Relaxed structures: R3c BiAlO3(11-20) on Pm-3m CsHgF3(110)

2 cells of BiAlO3(11-20) on 3 of CsHgF3(110), with [2-201] along [1-11]; the film is strained by +4.7% and +3.6% in the plane and −1.7% along its normal. The learned potential PET-MAD placed the film on the substrate, for up to three pairs of terminations. DFT then relaxed up to 6 Å on each side of the interface, with the rest of the substrate held and the rest of the film rigid, and the same atoms of each slab alone.

The interface (28 Al, 28 Bi, 21 Cs, 63 F, 21 Hg and 84 O atoms), relaxed in r2SCAN+rVV10:
245
Lattice="4.5725 6.4665 0 -9.145 6.4665 0 0 0 56" pbc="T T F"
F -6.861 4.933 7.412
F -2.289 4.933 7.412
F 2.284 4.933 7.412
Hg -2.285 3.244 8.636
Hg 2.288 3.244 8.636
Hg -2.285 9.711 8.636
F 0.002 2.889 8.725
Cs -4.574 6.312 8.698
Cs -0.002 6.312 8.698
F -4.57 9.356 8.725
F 0.002 9.356 8.725
Cs -4.574 12.778 8.698
F -6.858 8.072 10.047
F -2.285 8.072 10.047
F 2.287 8.072 10.047
F -6.863 4.86 10.431
F -2.291 4.86 10.431
F 2.282 4.86 10.431
F 0.005 0.113 11.886
Cs -4.571 3.266 11.884
Cs 0.002 3.266 11.884
Hg -6.856 6.524 11.892
Hg -2.283 6.524 11.892
Hg 2.289 6.524 11.892
F -4.568 6.579 11.886
F 0.005 6.579 11.886
Cs -4.571 9.732 11.884
F -2.286 1.617 13.501
F -6.859 4.85 13.501
F -2.286 4.85 13.501
F 2.286 4.85 13.501
F -6.859 8.083 13.501
F -2.286 8.083 13.501
Cs 0 0 15.118
F -4.572 3.233 15.118
Hg -2.286 3.233 15.118
F 0 3.233 15.118
Hg 2.286 3.233 15.118
Cs -4.572 6.466 15.118
Cs 0 6.466 15.118
F -4.572 9.7 15.118
Hg -2.286 9.7 15.118
F -2.286 1.617 16.735
F -6.859 4.85 16.735
F -2.286 4.85 16.735
F 2.286 4.85 16.735
F -6.859 8.083 16.735
F -2.286 8.083 16.735
F 0 0 18.351
Cs -4.572 3.233 18.351
Cs 0 3.233 18.351
Hg -6.859 6.466 18.351
F -4.572 6.466 18.351
Hg -2.286 6.467 18.351
F 0 6.466 18.351
Hg 2.286 6.466 18.351
Cs -4.572 9.7 18.351
F -2.286 1.617 19.968
F -6.859 4.85 19.968
F -2.286 4.85 19.968
F 2.286 4.85 19.968
F -6.859 8.083 19.968
F -2.286 8.083 19.968
Cs 0 0 21.585
F -4.572 3.233 21.585
Hg -2.286 3.233 21.585
F 0 3.233 21.585
Hg 2.286 3.233 21.585
Cs -4.572 6.466 21.585
Cs 0 6.466 21.585
F -4.572 9.7 21.585
Hg -2.286 9.7 21.585
F -2.286 1.617 23.201
F -6.859 4.85 23.201
F -2.286 4.85 23.201
F 2.286 4.85 23.201
F -6.859 8.083 23.201
F -2.286 8.083 23.201
F -4.605 6.46 24.683
F -4.581 12.893 24.705
Cs -4.538 3.222 24.777
Cs -0.041 3.207 24.772
Hg -6.893 6.447 24.794
F -0.04 6.446 24.819
Hg 2.249 6.379 24.843
Hg -2.305 6.54 24.81
Cs -4.511 9.661 24.759
F 2.433 4.438 26.182
F -2.313 4.973 26.4
F -6.918 8.05 26.411
F 2.162 7.969 26.37
F -2.332 8.317 26.442
F -2.29 11.234 26.432
Cs -4.642 6.545 27.672
Cs 4.457 6.385 27.771
F -0.233 2.97 27.91
F -4.272 3.334 27.937
Cs -0.514 6.779 28.017
Hg -6.848 9.639 28.03
Hg -2.238 3.261 28.065
F -4.429 9.51 28.237
Hg -2.184 9.951 28.259
F 1.766 5.433 28.699
F -7.008 5.698 29.451
O 1.915 3.133 30.091
F -1.199 4.631 30.063
O -3.079 6.505 30.071
O -1.418 9.789 30.273
O 3.309 6.653 30.478
Bi 1.662 5.194 30.884
O -3.585 3.971 31.217
Al -2.395 5.288 31.213
Bi -3.135 8.245 31.214
Bi -5.831 5.233 31.342
O -8.158 7.372 31.484
O -1.082 7.575 31.597
Al -7.106 8.75 31.626
Bi -1.138 2.057 31.663
Al -0.057 9.052 31.689
O -5.623 10.868 31.723
Al -4.629 12.364 31.715
O -3.181 11.529 32.547
O 1.052 3.374 32.636
O 1.341 8.227 32.592
O -1.324 5.003 32.703
O -3.447 6.642 32.706
O -5.774 8.234 32.698
O -1.062 10.002 32.857
O 3.561 6.797 33.04
Bi -1.2 6.868 33.853
Al 0.051 4.126 33.963
O 0.881 5.852 34.008
Al -4.596 7.317 34.007
O -3.63 9.138 33.986
Bi -5.585 10.195 33.963
Al -2.362 10.537 34.042
O -1.23 2.724 34.132
Al 2.083 7.239 34.1
Bi -3.133 3.84 34.209
O -5.856 5.891 34.22
Bi -7.748 7.06 34.218
O 0.977 8.379 35.228
O -3.683 11.594 35.185
O 1.165 3.541 35.343
O -1.311 5.064 35.324
O -3.425 6.78 35.349
O -5.8 8.32 35.342
O -1.433 9.937 35.54
O 3.099 6.69 35.578
O -3.63 4.292 36.505
O -8.203 7.525 36.505
Bi -1.077 2.121 36.691
Bi -5.649 5.354 36.691
Bi 1.207 5.354 36.663
Al -2.395 5.723 36.673
Bi -3.366 8.588 36.663
Al -6.968 8.957 36.673
Al -0.11 8.958 36.682
Al -4.683 12.191 36.682
O -1.347 7.525 36.844
O -5.92 10.758 36.844
O 0.865 3.458 37.852
O -3.707 6.692 37.852
O 1.198 8.386 37.925
O -3.375 11.62 37.925
O -1.42 5.075 38.132
O 3.486 6.772 38.061
O -5.992 8.308 38.132
O -1.086 10.005 38.061
O 0.942 5.909 39.134
O -3.63 9.142 39.134
Bi -3.366 3.738 39.293
Al -0.11 4.108 39.311
Bi -7.938 6.971 39.293
Bi -1.077 6.971 39.321
Al -4.683 7.341 39.311
Al 2.178 7.34 39.302
Bi -5.649 10.204 39.321
Al -2.395 10.573 39.302
O -1.347 2.675 39.473
O -5.92 5.909 39.473
O 0.865 8.308 40.481
O -3.707 11.542 40.481
O 1.198 3.536 40.554
O -3.375 6.77 40.554
O -1.086 5.155 40.69
O -5.659 8.388 40.69
O 3.153 6.691 40.761
O -1.42 9.925 40.761
O -3.63 4.292 41.763
O -8.203 7.525 41.763
Bi -1.077 2.121 41.95
Bi -5.649 5.354 41.95
Bi 1.207 5.354 41.922
Al -2.395 5.723 41.931
Bi -3.366 8.588 41.922
Al -6.968 8.957 41.931
Al -0.11 8.958 41.941
Al -4.683 12.191 41.941
O -1.347 7.525 42.102
O -5.92 10.758 42.102
O 0.865 3.458 43.11
O -3.707 6.692 43.11
O 1.059 8.309 43.227
O -3.514 11.542 43.227
O 3.466 6.772 43.304
O -1.107 10.005 43.304
O -1.388 5.118 43.425
O -5.961 8.351 43.425
O 0.998 5.933 44.348
O -3.575 9.166 44.348
Bi -0.856 7.094 44.38
Bi -5.428 10.327 44.38
Bi -3.313 3.726 44.579
Al -0.103 4.096 44.571
Bi -7.885 6.959 44.579
Al -4.676 7.329 44.571
O -1.352 2.661 44.656
O -5.924 5.894 44.656
Al 2.281 7.338 44.655
Al -2.291 10.571 44.655
O 1.302 3.675 45.705
O -3.27 6.908 45.705
O 0.96 8.244 45.838
O -3.613 11.477 45.838
O 3.202 6.58 46.049
O -1.37 9.813 46.049
O -0.881 5.068 46.075
O -5.453 8.301 46.075
O -3.383 4.411 46.74
O -7.955 7.644 46.74
Al -2.322 5.852 46.904
Al -6.895 9.085 46.904
Al -0.287 8.726 47.033
Al -4.86 11.96 47.033
Bi 1.147 5.149 47.28
O -1.314 7.332 47.314
Bi -3.425 8.383 47.28
O -5.886 10.566 47.314
Bi -0.622 1.797 47.709
Bi -5.194 5.03 47.709
O 1.046 3.212 48.26
O -3.527 6.445 48.26
O 4.279 6.399 48.534
O -0.293 9.633 48.534

The strained slab of R3c BiAlO3(11-20) alone (28 Al, 28 Bi and 84 O atoms), relaxed in r2SCAN+rVV10:
140
Lattice="4.5725 6.4665 0 -9.145 6.4665 0 0 0 32" pbc="T T F"
O 1.913 3.222 6.777
O -2.66 6.456 6.777
O 3.266 6.503 7.069
O -1.307 9.736 7.069
Bi 1.6 5.075 7.63
Bi -2.973 8.309 7.63
O -3.64 4.127 8.017
O -8.213 7.36 8.018
Bi -1.199 1.954 8.063
Bi -5.771 5.187 8.063
Al -2.62 5.529 8.267
Al -7.192 8.762 8.267
Al -0.086 9.122 8.407
Al -4.658 12.355 8.408
O -1.15 7.686 8.574
O -5.721 10.918 8.573
O 1.357 8.314 9.226
O -3.215 11.548 9.227
O 0.89 3.387 9.274
O -3.683 6.62 9.274
O -1.36 5.044 9.454
O -5.933 8.277 9.455
O 3.554 6.931 9.634
O -1.019 10.165 9.634
Al -0.052 4.138 10.653
O 0.888 5.932 10.662
Bi -1.068 6.992 10.723
Al -4.624 7.371 10.653
Al 2.134 7.365 10.75
O -3.685 9.165 10.662
Bi -5.641 10.226 10.723
Al -2.438 10.598 10.75
Bi -3.184 3.907 10.925
Bi -7.757 7.14 10.925
O -1.341 2.729 10.953
O -5.914 5.962 10.953
O 0.836 8.401 11.873
O -3.737 11.634 11.873
O 1.121 3.579 12.009
O -3.452 6.812 12.009
O -1.286 5.112 12.07
O -5.858 8.345 12.07
O 3.071 6.737 12.245
O -1.502 9.97 12.246
O -3.681 4.336 13.198
O -8.254 7.569 13.198
Bi -1.128 2.164 13.384
Bi -5.7 5.398 13.384
Bi 1.156 5.398 13.357
Al -2.446 5.767 13.366
Bi -3.417 8.631 13.357
Al -7.018 9 13.366
Al -0.161 9.001 13.375
Al -4.734 12.235 13.375
O -1.398 7.569 13.537
O -5.971 10.802 13.537
O 0.814 3.502 14.544
O -3.758 6.735 14.544
O 1.147 8.43 14.618
O -3.426 11.663 14.618
O -1.471 5.119 14.825
O 3.435 6.815 14.754
O -6.043 8.352 14.825
O -1.137 10.049 14.754
O 0.891 5.952 15.827
O -3.681 9.186 15.827
Bi -3.417 3.781 15.986
Al -0.161 4.152 16.005
Bi -7.989 7.015 15.986
Bi -1.128 7.014 16.014
Al -4.734 7.385 16.005
Al 2.127 7.383 15.995
Bi -5.7 10.248 16.014
Al -2.446 10.617 15.995
O -1.398 2.719 16.166
O -5.971 5.952 16.166
O 1.147 3.58 17.247
O -3.426 6.813 17.247
O 0.814 8.352 17.174
O -3.758 11.585 17.174
O -1.137 5.199 17.383
O -5.71 8.432 17.383
O 3.102 6.735 17.454
O -1.471 9.968 17.454
O -3.681 4.336 18.456
O -8.254 7.569 18.456
Bi -1.128 2.164 18.643
Bi -5.7 5.398 18.643
Bi 1.156 5.398 18.615
Al -2.446 5.767 18.624
Bi -3.417 8.631 18.615
Al -7.018 9 18.624
Al -0.161 9.001 18.634
Al -4.734 12.235 18.634
O -1.398 7.569 18.795
O -5.971 10.802 18.795
O 0.814 3.502 19.803
O -3.758 6.735 19.803
O 1.008 8.353 19.92
O -3.565 11.586 19.92
O 3.415 6.816 19.997
O -1.158 10.049 19.997
O -1.439 5.162 20.118
O -6.012 8.395 20.118
O 0.947 5.976 21.041
O -3.626 9.21 21.041
Bi -0.907 7.138 21.073
Bi -5.479 10.371 21.073
O -1.403 2.704 21.349
Bi -3.364 3.769 21.272
Al -0.154 4.139 21.265
O -5.975 5.938 21.349
Bi -7.936 7.003 21.272
Al -4.726 7.373 21.265
Al 2.23 7.381 21.349
Al -2.342 10.615 21.349
O 1.252 3.718 22.398
O -3.321 6.952 22.398
O 0.909 8.287 22.532
O -3.664 11.521 22.532
O 3.151 6.624 22.742
O -1.421 9.857 22.742
O -0.932 5.112 22.768
O -5.504 8.345 22.768
O -3.434 4.455 23.433
O -8.006 7.688 23.433
Al -2.373 5.896 23.597
Al -6.946 9.129 23.597
Al -0.338 8.77 23.726
Al -4.911 12.003 23.726
Bi 1.096 5.193 23.973
O -1.365 7.376 24.007
Bi -3.476 8.426 23.973
O -5.937 10.609 24.007
Bi -0.672 1.841 24.402
Bi -5.245 5.074 24.402
O 0.995 3.255 24.953
O -3.578 6.489 24.953
O 4.228 6.443 25.227
O -0.344 9.676 25.227
